Relaxed crystal structures

LiBaPO4 (I-4), relaxed in r2SCAN:
{"group": "I-4", "cell": {"a": 5.366, "c": 6.997}, "sites": [["P", "2a", 0, 0, 0], ["Ba", "2b", 0, 0, 0.5], ["Li", "2c", 0, 0.5, 0.25], ["O", "8g", 0.1126, 0.2058, 0.128]]}

Li2BaP2O7 (Cmm2), relaxed in r2SCAN:
{"group": "Cmm2", "cell": {"a": 5.692, "b": 12.087, "c": 4.154}, "sites": [["Li", "4c", 0.25, 0.25, 0], ["Ba", "2a", 0, 0, 0.1556], ["P", "4e", 0, 0.3792, 0.5379], ["O", "2b", 0, 0.5, 0.3462], ["O", "4e", 0, 0.2924, 0.2758], ["O", "8f", 0.2287, 0.3799, 0.7272]]}

BaBeP2O7 (C2), relaxed in r2SCAN:
{"group": "C2", "cell": {"a": 6.876, "b": 6.949, "c": 6.82, "beta": 121.09}, "sites": [["Ba", "2a", 0, 0.552, 0], ["Be", "2b", 0, 0.8077, 0.5], ["P", "4c", 0.1436, 1.0253, 0.2441], ["O", "2a", 0, 0.143, 0], ["O", "4c", 0.2759, 0.181, 0.4171], ["O", "4c", -0.0368, 0.9372, 0.2847], ["O", "4c", 0.2792, 0.8793, 0.203]]}

BaZnP2O7 (C2), relaxed in r2SCAN:
{"group": "C2", "cell": {"a": 7.101, "b": 6.846, "c": 7.453, "beta": 119.19}, "sites": [["Ba", "2a", 0, 0.545, 0], ["Zn", "2b", 0, 0.8011, 0.5], ["P", "4c", 0.1268, 0.0191, 0.2204], ["O", "2a", 0, 0.1385, 0], ["O", "4c", 0.2242, 0.1757, 0.383], ["O", "4c", 0.9467, 0.9114, 0.2388], ["O", "4c", 0.278, 0.883, 0.1952]]}
